Relaxed crystal structures

GaAlSe3 (P31c), relaxed in r2SCAN+rVV10:
{"group": "P31c", "cell": {"a": 9.922, "c": 19.399}, "sites": [["Se", "2b", "2/3", "1/3", 0], ["Se", "6c", 0.9504, 0.1895, 0.0022], ["Se", "6c", 0.3803, 0.4767, 0.0007], ["Ga", "2b", "1/3", "2/3", 0.0591], ["Ga", "6c", 0.9043, 0.3823, 0.0587], ["Ga", "6c", 0.0493, 0.8098, 0.0592], ["Se", "2b", "1/3", "2/3", 0.18], ["Se", "6c", 0.9045, 0.3813, 0.1796], ["Se", "6c", 0.0487, 0.8095, 0.1799], ["Al", "2a", 0, 0, 0.2573], ["Al", "6c", 0.4297, 0.2875, 0.2581], ["Al", "6c", 0.286, 0.8572, 0.2584], ["Se", "2b", "2/3", "1/3", 0.3225], ["Se", "6c", 0.9501, 0.1892, 0.3211], ["Se", "6c", 0.3805, 0.4765, 0.3226]]}

Ga2Se2S (R3m), relaxed in r2SCAN+rVV10:
{"group": "R3m", "cell": {"a": 3.713, "c": 27.73}, "sites": [["Ga", "3a", 0, 0, 0.7083], ["Ga", "3a", 0, 0, 0.5162], ["Se", "3a", 0, 0, 0.0007], ["Se", "3a", 0, 0, 0.7926], ["S", "3a", 0, 0, 0.2235]]}
